Relaxed structures: MgCl2 on WTe2

In the stack, the two sheets are strained by up to about 3% to share a cell.

The stack (Cl14Mg7Te14W7), relaxed in r2SCAN+rVV10:
42
Lattice="9.4751 0 0 4.7376 8.2057 0 0 0 24.094" pbc="T T F"
Te 4.06 0.785 7.02
Te 10.149 1.957 7.02
Te 6.767 3.126 7.019
Te 3.384 4.298 7.019
Te 9.475 5.472 7.017
Te 6.093 6.643 7.021
Te 12.178 7.814 7.021
W 9.472 0.002 8.801
W 6.089 1.174 8.806
W 2.705 2.346 8.805
W 8.795 3.523 8.805
W 5.415 4.686 8.804
W 11.503 5.857 8.804
W 8.128 7.035 8.804
Te 4.058 0.786 10.592
Te 10.143 1.957 10.587
Te 6.768 3.127 10.594
Te 3.385 4.297 10.592
Te 9.476 5.472 10.595
Te 6.094 6.646 10.58
Te 12.179 7.809 10.587
Cl 7.756 0.569 14.337
Cl 1.672 1.727 14.322
Cl 5.047 2.907 14.325
Cl 8.431 4.079 14.315
Cl 11.817 5.265 14.317
Cl 9.112 7.577 14.318
Cl 5.719 6.42 14.352
Mg 0.311 0.172 15.722
Mg 3.696 1.318 15.693
Mg 7.082 2.523 15.72
Mg 10.469 3.692 15.69
Mg 4.363 4.863 15.724
Mg 7.762 6.022 15.725
Mg 11.137 7.2 15.724
Cl 5.723 0.951 17.099
Cl 9.118 2.132 17.1
Cl 3.013 3.292 17.09
Cl 6.403 4.467 17.109
Cl 9.787 5.633 17.105
Cl 13.164 6.816 17.112
Cl 7.083 7.983 17.104
